Relaxed structures from a DFT study of these cases:
- an O vacancy with added NH near the interface of amorphous HfO2 on amorphous InGa3Zn2O8
- an O vacancy near the interface of amorphous HfO2 on amorphous InGa3Zn2O8

They can include metastable forms and reference structures, such as a clean host or a free molecule. Learned potentials proposed many of the starting structures, and made any amorphous part.

A periodic cell (Ga30HHf40In10NO159Zn20, charge +3, net moment 1 μB), relaxed in r2SCAN:
261
Lattice="11 0 0 0 11 0 0 0 25.96" pbc="T T T"
Ga 0.881 4.857 0.207
O 0.635 1.33 0.354
Ga 1.837 9.364 0.542
O 4.296 10.991 0.642
O 4.527 5.748 0.709
O 0.611 8.014 0.78
O 10.287 5.838 0.943
O 3.477 8.469 0.904
Zn 4.776 1.893 0.983
In 9.737 2.447 1.084
O 7.712 9.966 1.329
Zn 7.291 0.859 1.732
O 1.85 5.508 1.696
O 7.2 5.888 1.702
Zn 7.106 7.982 1.786
In 9.803 9.839 1.835
O 1.039 10.362 1.923
Ga 1.41 1.298 2.11
O 6.225 2.626 2.138
Zn 5.738 4.586 2.077
Ga 4.518 9.776 2.086
O 3.165 2.028 2.163
Ga 0.521 6.786 2.273
O 9.089 7.804 2.314
O 0.598 3.037 2.364
O 9.348 0.874 2.468
O 8.898 3.724 2.548
Ga 8.914 5.604 2.517
In 3.479 6.774 2.457
Zn 2.658 3.841 2.694
O 5.246 8.074 2.856
O 5.787 0.055 2.983
O 1.717 7.865 3.171
O 4.268 4.904 3.369
O 3.356 10.176 3.464
Zn 7.556 2.871 3.621
O 10.6 5.797 3.558
Zn 4.074 1.018 3.682
Ga 1.523 9.677 3.729
Ga 0.193 4.074 3.872
O 10.331 9.659 4.01
O 1.192 0.76 4.054
O 8.171 6.071 4.263
In 10.102 0.814 4.499
In 9.087 7.953 4.468
Ga 6.759 10.629 4.464
O 1.925 4.257 4.566
Ga 5.48 7.849 4.703
O 7.121 8.866 4.687
O 8.032 0.96 4.932
O 3.5 6.891 4.871
O 10.272 2.963 5.019
O 6.658 3.545 5.136
O 3.73 1.986 5.247
Ga 3.495 5.038 5.155
Ga 7.252 5.197 5.544
O 1.665 9.356 5.608
O 5.902 6.41 5.741
O 5.902 0.196 5.999
In 1.949 1.255 5.988
Ga 2.781 8.031 6.097
Zn 5.108 2.888 6.164
O 9.777 7.905 6.436
O 4.592 8.684 6.357
O 10.847 0.359 6.571
Zn 0.012 9.362 6.622
Ga 7.465 1.088 6.747
Ga 10.511 3.373 6.781
O 4.082 4.509 6.859
Ga 4.77 10.365 7.142
O 8.039 5.178 7.241
O 1.14 2.676 7.308
O 10.632 5.127 7.253
O 3.09 0.075 7.411
Zn 5.643 7.255 7.409
O 6.319 2.275 7.595
O 9.149 2.314 7.57
Ga 9.25 6.561 7.552
O 2.113 7.391 7.699
O 8.335 10.769 7.79
Ga 9.952 0.635 8.23
Zn 1.057 5.831 8.189
O 7.415 7.632 8.22
In 7.752 3.568 8.613
O 0.411 9.815 8.64
Ga 4.301 4.683 8.743
O 5.791 10.342 8.684
Ga 7.492 9.406 8.821
Ga 2.197 10.371 8.858
Zn 1.828 2.651 9.018
O 4.612 6.699 8.977
Zn 5.477 1.544 9.248
O 10.291 6.866 9.167
O 3.837 2.925 9.313
O 6.115 4.656 9.425
Ga 2.888 7.419 9.433
O 2.483 5.453 9.604
O 3.447 9.206 9.554
O 1.922 0.792 9.948
Ga 10.748 8.654 9.954
O 9.922 1.043 10.084
O 7.175 2.102 10.1
In 6.52 6.623 10.053
O 8.973 9.29 10.054
O 8.95 4.118 10.439
Ga 9.672 5.823 10.616
O 1.375 7.805 10.616
O 6.465 8.755 10.558
Ga 4.899 9.836 10.619
O 1.224 3.16 10.789
O 4.876 0.656 10.879
Ga 8.295 1.001 11.027
Zn 0.509 0.378 11.171
In 3.289 1.953 11.24
O 8.288 6.826 11.164
Ga 1.966 4.847 11.324
Zn 7.252 3.654 11.508
Ga 8.062 8.745 11.64
O 0.072 5.287 11.665
O 0.01 9.562 11.82
In 10.357 3.104 11.985
O 5.632 6.11 12.028
O 3.407 3.832 12.221
O 7.995 10.647 12.244
N 5.896 4.832 12.295
O 4.464 9.101 12.299
O 8.067 2.175 12.549
H 4.969 4.403 12.492
Ga 1.09 8.07 12.468
O 2.606 0.73 12.759
O 10.825 1.218 12.848
O 2.124 6.204 12.838
Zn 5.787 8.017 13.165
Zn 9.964 10.354 13.321
O 10.583 7.406 13.388
O 7.653 8.22 13.354
Zn 3.443 10.122 13.492
O 1.071 3.452 13.604
O 9.585 4.232 13.672
Hf 0.148 5.509 13.795
Ga 2.783 3.996 14.002
O 2.087 8.607 14.005
Hf 7.346 0.895 14.075
Hf 1.421 1.327 14.256
O 4.163 5.131 14.55
Zn 8.922 7.456 14.572
O 5.664 2.035 14.746
Hf 3.158 6.957 14.669
O 8.704 10.664 14.837
O 4.939 7.831 14.898
O 0.265 10.631 14.926
O 5.97 10.54 15.102
O 8.428 2.159 15.332
O 2.919 2.663 15.325
Hf 5.598 3.964 15.265
O 7.221 4.995 15.305
O 1.639 5.569 15.27
O 2.877 10.908 15.287
O 10.026 5.947 15.532
Hf 9.008 4.126 15.696
O 0.465 1.874 15.973
Hf 1.4 9.423 16.15
Hf 4.62 0.654 16.223
Hf 9.785 0.804 16.163
O 7.946 7.83 16.205
Hf 6.154 8.816 16.343
O 2.59 7.684 16.515
O 10.889 8.084 16.711
O 10.879 4.061 16.938
Hf 0.602 6.147 17.016
Hf 1.763 2.965 17.168
O 5.363 4.063 17.159
O 4.646 9.845 17.338
O 5.969 1.219 17.618
O 8.343 4.383 17.595
O 5.434 7.291 17.578
O 10.041 10.381 17.557
O 3.453 1.838 17.795
Hf 9.052 8.523 17.816
O 2.046 10.137 17.822
O 9.433 1.851 17.911
O 7.327 9.695 17.923
O 2.092 4.84 17.952
Hf 6.789 5.705 17.954
Hf 3.59 8.117 18.395
O 1.001 1.817 18.647
O 10.675 5.793 18.809
O 8.144 6.913 18.777
Hf 5.247 2.835 18.853
Hf 9.99 3.682 18.856
O 1.626 7.567 18.972
Hf 6.537 0.078 19.328
Hf 2.673 0.509 19.32
Hf 10.145 0.498 19.285
O 6.043 4.802 19.5
O 3.792 6.462 19.615
O 10.091 8.423 19.568
O 6.939 2.147 19.807
O 4.654 0.965 19.934
Hf 1.763 5.671 19.893
O 3.428 9.475 19.957
O 8.436 10.845 20.138
O 8.765 4.548 20.162
O 0.825 10.765 20.167
O 0.663 3.974 20.262
O 4.157 3.454 20.434
O 9.852 2.142 20.484
Hf 9.444 6.485 20.466
Hf 0.878 8.77 20.551
O 6.201 9.823 20.945
O 2.366 1.641 21.099
Hf 4.709 5.352 21.206
O 0.391 6.777 21.251
Hf 7.627 3.301 21.352
O 8.095 7.703 21.353
Hf 0.573 2.385 21.528
O 2.636 5.594 21.713
Hf 4.396 9.072 21.84
O 10.312 9.493 21.938
Hf 8.15 9.644 21.854
Hf 4.191 2.048 22.046
O 6.613 4.916 22.013
O 5.309 7.21 21.972
O 2.32 8.434 22.049
O 9.116 5.644 22.407
O 6.219 2.163 22.49
O 4.215 10.986 22.488
O 4.23 4.01 22.906
O 8.691 2.838 22.986
Hf 7.251 6.681 22.953
O 0.48 3.532 23.123
Hf 1.653 6.77 23.081
O 0.447 0.974 23.2
O 7.246 8.715 23.508
O 8.721 10.773 23.506
Hf 10.721 10.184 23.769
Hf 9.638 4.429 23.931
O 0.353 8.215 23.938
O 3.177 1.732 24.001
O 4.297 8.936 23.982
Hf 7.102 2.205 24.424
O 3.131 6.386 24.376
O 0.338 5.806 24.508
O 5.822 5.993 24.457
Hf 3.936 10.87 24.543
O 6.077 0.31 24.653
Hf 1.27 2.207 24.657
O 8.549 6.492 24.683
Hf 4.151 4.505 24.815
O 1.921 10.294 24.926
O 8.038 3.91 25.129
Hf 7.524 9.991 25.17
O 5.419 3.006 25.393
Hf 10.226 7.376 25.397
Hf 4.661 7.486 25.354
O 10.69 3.504 25.525
O 2.342 3.84 25.473
O 9.644 9.422 25.518
Zn 7.212 5.498 25.811
O 8.2 1.251 25.88
O 6.318 8.404 25.956

A periodic cell (Ga30HHf40In10NO159Zn20, charge +3, net moment 1 μB), relaxed in r2SCAN:
261
Lattice="11 0 0 0 11 0 0 0 25.96" pbc="T T T"
Ga 0.885 4.865 0.197
O 0.635 1.33 0.361
Ga 1.837 9.367 0.542
O 4.301 10.988 0.64
O 4.532 5.749 0.704
O 0.595 8.031 0.795
O 10.29 5.843 0.942
O 3.475 8.467 0.904
Zn 4.779 1.891 0.973
In 9.748 2.439 1.081
O 7.715 9.97 1.326
Zn 7.293 0.858 1.726
O 1.849 5.509 1.69
O 7.195 5.878 1.694
Zn 7.101 7.976 1.781
In 9.806 9.83 1.835
O 1.045 10.362 1.929
Ga 1.413 1.291 2.118
O 6.23 2.617 2.126
Zn 5.735 4.579 2.07
Ga 4.519 9.77 2.085
O 3.168 2.022 2.161
Ga 0.524 6.784 2.273
O 9.075 7.801 2.311
O 0.605 3.029 2.369
O 9.353 0.868 2.47
O 8.909 3.722 2.537
Ga 8.914 5.604 2.5
In 3.483 6.767 2.45
Zn 2.648 3.835 2.686
O 5.245 8.065 2.861
O 5.786 0.047 2.982
O 1.724 7.857 3.173
O 4.263 4.892 3.362
O 3.36 10.166 3.469
Zn 7.567 2.864 3.601
O 10.597 5.798 3.557
Zn 4.075 1.011 3.675
Ga 1.528 9.666 3.731
Ga 0.183 4.069 3.867
O 10.334 9.64 4.013
O 1.194 0.747 4.062
O 8.162 6.059 4.244
In 10.102 0.799 4.5
In 9.084 7.935 4.466
Ga 6.755 10.604 4.458
O 1.915 4.254 4.563
Ga 5.476 7.828 4.713
O 7.117 8.842 4.691
O 8.03 0.926 4.934
O 3.503 6.879 4.868
O 10.255 2.956 5.009
O 6.647 3.533 5.102
Ga 3.487 5.026 5.146
O 3.728 1.961 5.251
Ga 7.244 5.18 5.516
O 1.667 9.332 5.614
O 5.906 6.395 5.753
O 5.902 0.141 6.009
In 1.956 1.221 5.999
Zn 5.108 2.881 6.138
Ga 2.778 8.005 6.105
O 9.757 7.879 6.443
O 4.592 8.632 6.39
O 10.853 0.33 6.568
Zn 0.003 9.33 6.61
Ga 7.467 1.032 6.747
Ga 10.507 3.35 6.771
O 4.09 4.507 6.848
Ga 4.768 10.316 7.149
O 8.024 5.149 7.212
O 1.142 2.669 7.286
O 10.594 5.095 7.292
O 3.094 0.035 7.423
Zn 5.641 7.186 7.448
O 6.317 2.247 7.554
O 9.156 2.261 7.551
Ga 9.207 6.549 7.571
O 2.111 7.358 7.705
O 8.335 10.71 7.788
Ga 9.957 0.579 8.23
Zn 1.021 5.82 8.203
O 7.415 7.553 8.265
In 7.773 3.535 8.552
O 0.387 9.793 8.64
Ga 4.269 4.647 8.735
O 5.792 10.269 8.696
Ga 7.486 9.34 8.816
Ga 2.177 10.35 8.867
Zn 1.743 2.647 9.027
O 4.607 6.642 9.041
Zn 5.437 1.536 9.181
O 10.257 6.864 9.186
O 3.789 2.904 9.265
O 6.104 4.569 9.41
Ga 2.86 7.389 9.448
O 2.436 5.441 9.616
O 3.421 9.176 9.578
O 1.894 0.792 9.922
O 7.191 1.99 9.999
Ga 10.724 8.659 9.976
O 9.925 0.996 10.079
O 8.934 9.275 10.078
In 6.481 6.515 10.152
O 8.909 4.106 10.404
Ga 9.64 5.804 10.618
O 1.343 7.803 10.625
O 6.407 8.658 10.587
Ga 4.899 9.836 10.586
O 4.846 0.67 10.812
O 1.153 3.154 10.794
Ga 8.301 0.94 10.999
Zn 0.525 0.42 11.219
In 3.276 1.969 11.2
O 8.261 6.804 11.206
Zn 7.068 3.497 11.303
Ga 1.925 4.823 11.342
Ga 8.012 8.705 11.643
O 0.023 5.282 11.705
O 10.997 9.579 11.837
In 10.261 3.142 12.016
O 6.146 5.053 11.995
O 3.425 3.843 12.148
O 7.927 10.634 12.242
O 4.469 9.264 12.329
O 8.012 2.196 12.485
Ga 1.067 8.059 12.478
O 2.473 0.765 12.687
O 2.116 6.223 12.84
O 10.748 1.267 12.871
N 6.532 5.198 13.263
Zn 9.937 10.378 13.321
H 6.958 6.132 13.373
O 10.569 7.408 13.407
O 7.638 8.2 13.369
Zn 3.29 10.18 13.446
Zn 5.874 8.854 13.509
O 1.105 3.507 13.61
O 9.589 4.234 13.776
Hf 0.161 5.509 13.849
Ga 2.877 3.931 13.923
O 2.077 8.618 14
Hf 7.334 0.994 14.063
Hf 1.376 1.367 14.262
O 4.132 5.122 14.593
Zn 8.993 7.56 14.62
O 5.663 2.107 14.737
Hf 3.174 6.971 14.673
O 8.675 10.744 14.816
O 4.943 7.874 14.929
O 0.239 10.663 14.937
O 5.935 10.537 14.992
Hf 5.728 4.084 15.161
O 8.382 2.244 15.35
O 2.905 2.618 15.285
O 1.628 5.652 15.312
O 2.849 10.943 15.264
O 10.039 5.995 15.593
O 7.282 5.193 15.711
Hf 9.067 4.176 15.831
O 0.412 1.946 15.953
Hf 1.404 9.456 16.142
Hf 4.593 0.745 16.186
Hf 9.755 0.85 16.165
O 7.965 7.98 16.176
Hf 6.121 8.842 16.435
O 2.602 7.723 16.524
O 10.897 8.132 16.724
O 10.909 4.108 16.973
Hf 1.774 3.004 17.143
O 5.371 4.048 17.086
Hf 0.641 6.215 17.058
O 4.613 9.907 17.328
O 10.001 10.412 17.543
O 5.97 1.221 17.579
O 5.45 7.314 17.612
O 8.413 4.315 17.744
O 3.459 1.851 17.753
Hf 9.049 8.552 17.826
O 2.009 10.183 17.816
O 9.457 1.869 17.924
Hf 6.838 5.669 17.876
O 2.123 4.848 17.969
O 7.301 9.703 17.978
Hf 3.587 8.123 18.406
O 1.022 1.869 18.627
O 8.194 6.892 18.723
Hf 5.257 2.872 18.804
Hf 10.055 3.678 18.915
O 10.72 5.79 18.859
O 1.627 7.567 18.955
Hf 6.522 0.109 19.336
Hf 2.674 0.535 19.299
Hf 10.138 0.494 19.285
O 6.065 4.784 19.457
O 3.8 6.48 19.617
O 10.108 8.451 19.569
O 6.94 2.159 19.779
O 4.65 0.983 19.91
Hf 1.776 5.668 19.912
O 3.405 9.487 19.954
O 8.433 10.867 20.145
O 8.844 4.548 20.25
O 0.829 10.792 20.163
O 0.718 3.97 20.319
O 4.165 3.469 20.41
O 9.885 2.131 20.489
Hf 9.46 6.506 20.475
Hf 0.897 8.793 20.549
O 6.197 9.847 20.95
O 2.381 1.638 21.095
Hf 4.731 5.363 21.184
Hf 7.612 3.312 21.327
O 0.408 6.8 21.258
O 8.08 7.721 21.326
Hf 0.589 2.361 21.549
O 2.663 5.622 21.724
Hf 4.399 9.084 21.841
Hf 8.15 9.656 21.847
O 10.321 9.503 21.936
Hf 4.199 2.061 22.029
O 6.63 4.937 21.993
O 5.313 7.224 21.966
O 2.324 8.457 22.056
O 9.137 5.72 22.449
O 4.22 -0.001 22.485
O 6.225 2.165 22.479
O 4.245 4.016 22.89
O 8.696 2.859 22.957
Hf 7.258 6.704 22.955
O 0.487 3.526 23.136
Hf 1.659 6.789 23.084
O 0.461 0.971 23.213
O 7.246 8.73 23.5
O 8.724 10.783 23.503
Hf 10.722 10.186 23.772
Hf 9.651 4.429 23.914
O 0.36 8.225 23.946
O 3.183 1.744 23.998
O 4.301 8.945 23.978
Hf 7.111 2.212 24.411
O 5.819 5.999 24.446
O 3.129 6.392 24.384
O 0.34 5.814 24.507
Hf 3.942 10.881 24.538
O 6.082 0.32 24.652
Hf 1.28 2.212 24.669
O 8.527 6.537 24.713
Hf 4.157 4.509 24.801
O 1.93 10.302 24.931
O 8.044 3.923 25.103
Hf 7.527 9.998 25.169
O 5.428 3.013 25.385
Hf 10.223 7.38 25.398
Hf 4.661 7.49 25.351
O 10.692 3.512 25.527
O 2.35 3.846 25.473
O 9.644 9.431 25.515
Zn 7.209 5.499 25.802
O 8.206 1.262 25.874
O 6.314 8.414 25.956

A periodic cell (Ga30HHf40In10NO159Zn20, charge +3, net moment 1 μB), relaxed in r2SCAN:
261
Lattice="11 0 0 0 11 0 0 0 25.96" pbc="T T T"
Ga 0.885 4.861 0.197
O 0.639 1.334 0.36
Ga 1.836 9.367 0.541
O 4.301 10.989 0.642
O 4.533 5.747 0.702
O 0.592 8.031 0.795
O 10.29 5.842 0.941
O 3.475 8.466 0.901
Zn 4.777 1.891 0.977
In 9.747 2.44 1.085
O 7.71 9.963 1.325
Zn 7.293 0.854 1.731
O 1.85 5.507 1.69
O 7.197 5.878 1.699
Zn 7.098 7.975 1.784
In 9.802 9.823 1.837
O 1.043 10.362 1.929
Ga 1.413 1.293 2.117
O 6.225 2.62 2.131
Zn 5.732 4.58 2.064
Ga 4.518 9.774 2.087
O 3.167 2.024 2.166
Ga 0.523 6.781 2.273
O 9.068 7.793 2.324
O 0.602 3.03 2.375
In 3.482 6.768 2.449
O 9.35 0.863 2.468
O 8.901 3.719 2.542
Ga 8.912 5.602 2.514
Zn 2.65 3.837 2.693
O 5.245 8.068 2.858
O 5.787 0.05 2.991
O 1.723 7.856 3.172
O 4.266 4.896 3.366
O 3.358 10.168 3.469
Zn 7.554 2.871 3.61
O 10.598 5.793 3.558
Zn 4.073 1.014 3.683
Ga 1.524 9.668 3.728
Ga 0.187 4.068 3.879
O 10.327 9.639 4.013
O 1.189 0.749 4.062
O 8.169 6.048 4.269
In 10.097 0.798 4.497
In 9.074 7.936 4.477
Ga 6.751 10.617 4.476
O 1.921 4.259 4.571
Ga 5.471 7.835 4.709
O 7.11 8.852 4.702
O 8.029 0.938 4.941
O 3.505 6.885 4.869
O 10.256 2.954 5.017
O 6.65 3.522 5.13
Ga 3.496 5.031 5.154
O 3.721 1.968 5.258
Ga 7.238 5.174 5.541
O 1.659 9.34 5.609
O 5.9 6.398 5.747
O 5.898 0.176 6.019
In 1.944 1.231 5.998
Ga 2.776 8.017 6.097
Zn 5.099 2.875 6.165
O 4.587 8.654 6.381
O 9.748 7.882 6.454
O 10.841 0.329 6.565
Zn 0.003 9.327 6.616
Ga 7.47 1.073 6.756
Ga 10.482 3.351 6.782
O 4.094 4.51 6.861
Ga 4.765 10.337 7.153
O 1.116 2.66 7.299
O 10.572 5.102 7.28
O 7.989 5.154 7.256
O 3.084 0.045 7.423
Zn 5.63 7.207 7.431
O 6.31 2.263 7.597
O 9.123 2.273 7.563
Ga 9.188 6.553 7.582
O 2.093 7.367 7.69
O 8.321 10.726 7.792
Ga 9.948 0.585 8.217
Zn 1.012 5.82 8.176
O 7.401 7.574 8.255
In 7.744 3.551 8.622
O 0.391 9.792 8.643
O 5.787 10.283 8.699
Ga 4.263 4.656 8.755
Ga 7.478 9.356 8.816
Ga 2.181 10.354 8.872
Zn 1.753 2.626 9.029
O 4.588 6.655 9.011
Zn 5.462 1.54 9.225
O 10.239 6.858 9.195
O 3.785 2.907 9.274
Ga 2.848 7.396 9.428
O 6.077 4.595 9.514
O 2.427 5.441 9.589
O 3.424 9.177 9.571
O 1.916 0.782 9.954
Ga 10.722 8.647 9.969
O 9.921 0.974 10.062
O 7.18 2.046 10.091
In 6.454 6.556 10.127
O 8.93 9.26 10.083
O 8.931 4.096 10.422
Ga 9.625 5.801 10.634
O 1.346 7.799 10.612
O 6.399 8.664 10.581
Ga 4.889 9.835 10.601
O 4.844 0.661 10.825
O 1.134 3.149 10.781
Ga 8.306 0.919 10.992
Zn 0.51 0.396 11.185
In 3.301 1.994 11.216
O 8.215 6.769 11.212
Ga 1.897 4.827 11.304
Zn 7.221 3.529 11.468
Ga 8.004 8.696 11.643
O 0.037 5.302 11.694
O 0.004 9.562 11.827
In 10.3 3.096 12.039
O 3.381 3.893 12.136
O 7.822 10.624 12.209
O 5.678 5.634 12.291
O 4.46 9.219 12.334
O 8.234 2.112 12.51
Ga 1.082 8.044 12.473
O 2.617 0.817 12.757
N 6.203 4.469 12.784
O 2.119 6.26 12.842
O 10.854 1.21 12.867
H 4.959 5.851 12.923
O 10.57 7.416 13.408
O 7.68 8.252 13.383
Zn 10.018 10.313 13.358
Zn 5.887 8.792 13.487
Zn 3.337 10.18 13.48
O 1.089 3.502 13.602
O 9.589 4.247 13.733
Hf 0.156 5.52 13.828
Ga 2.84 4.011 13.924
Hf 7.384 0.919 14.031
O 2.068 8.645 14.015
Hf 1.431 1.374 14.263
O 4.182 5.203 14.486
Zn 8.916 7.446 14.603
O 5.709 2.026 14.731
Hf 3.149 7.013 14.698
O 8.727 10.693 14.801
O 4.928 7.887 14.93
O 0.277 10.664 14.95
O 5.974 10.489 15.012
Hf 5.697 4.016 15.086
O 8.437 2.193 15.321
O 2.943 2.702 15.28
O 1.651 5.616 15.293
O 2.876 10.952 15.301
O 7.27 5.102 15.51
O 10.04 5.973 15.571
Hf 9.06 4.136 15.768
O 0.464 1.925 15.967
Hf 4.643 0.715 16.188
Hf 9.797 0.832 16.156
O 7.931 7.865 16.214
Hf 1.39 9.455 16.175
Hf 6.131 8.826 16.435
O 2.581 7.719 16.54
O 10.892 8.107 16.725
O 5.375 4.03 17.034
O 10.912 4.092 16.954
Hf 0.628 6.184 17.041
Hf 1.799 3.004 17.147
O 4.644 9.904 17.351
O 10.043 10.394 17.539
O 6 1.224 17.586
O 5.422 7.304 17.601
O 3.48 1.845 17.745
O 8.395 4.336 17.667
Hf 6.822 5.679 17.821
Hf 9.053 8.526 17.821
O 2.042 10.153 17.844
O 9.468 1.859 17.909
O 2.118 4.859 17.966
O 7.331 9.705 17.956
Hf 3.58 8.138 18.418
O 1.043 1.857 18.629
O 8.17 6.881 18.73
Hf 5.274 2.881 18.78
O 10.705 5.794 18.835
Hf 10.04 3.678 18.884
O 1.621 7.582 18.978
Hf 6.533 0.11 19.331
Hf 2.688 0.538 19.303
Hf 10.146 0.491 19.281
O 6.044 4.819 19.398
O 3.788 6.487 19.62
O 10.089 8.442 19.571
O 6.949 2.169 19.778
O 4.663 0.986 19.91
Hf 1.764 5.68 19.909
O 3.433 9.494 19.967
O 8.44 10.867 20.144
O 8.816 4.539 20.2
O 0.833 10.788 20.165
O 0.698 3.974 20.293
O 4.188 3.467 20.397
O 9.883 2.135 20.479
Hf 9.441 6.491 20.461
Hf 0.877 8.789 20.562
O 6.205 9.844 20.947
O 2.387 1.647 21.093
Hf 4.727 5.362 21.162
Hf 7.634 3.299 21.336
O 0.392 6.789 21.259
O 8.085 7.713 21.334
Hf 0.591 2.37 21.538
O 2.655 5.61 21.717
Hf 4.405 9.082 21.841
Hf 8.148 9.651 21.848
O 10.317 9.501 21.939
Hf 4.211 2.06 22.02
O 6.625 4.928 21.959
O 5.314 7.218 21.965
O 2.322 8.448 22.05
O 9.116 5.675 22.424
O 6.236 2.161 22.48
O 4.227 10.998 22.485
O 4.247 4.012 22.881
Hf 7.25 6.689 22.945
O 8.705 2.841 22.97
O 0.489 3.527 23.128
Hf 1.659 6.781 23.079
O 0.458 0.971 23.205
O 7.243 8.72 23.498
O 8.721 10.777 23.505
Hf 10.721 10.187 23.774
Hf 9.648 4.427 23.918
O 0.362 8.224 23.945
O 3.184 1.743 23.995
O 4.298 8.944 23.981
Hf 7.113 2.206 24.417
O 5.82 5.989 24.443
O 3.131 6.386 24.377
O 0.34 5.811 24.503
Hf 3.942 10.882 24.538
O 6.082 0.313 24.655
Hf 1.28 2.209 24.662
O 8.538 6.522 24.694
Hf 4.158 4.502 24.791
O 1.927 10.304 24.931
O 8.037 3.923 25.103
Hf 7.524 9.988 25.167
Hf 4.659 7.484 25.348
O 5.426 3.007 25.385
Hf 10.225 7.376 25.394
O 10.691 3.509 25.526
O 2.348 3.845 25.466
O 9.642 9.424 25.516
Zn 7.213 5.504 25.803
O 8.206 1.261 25.881
O 6.318 8.399 25.951
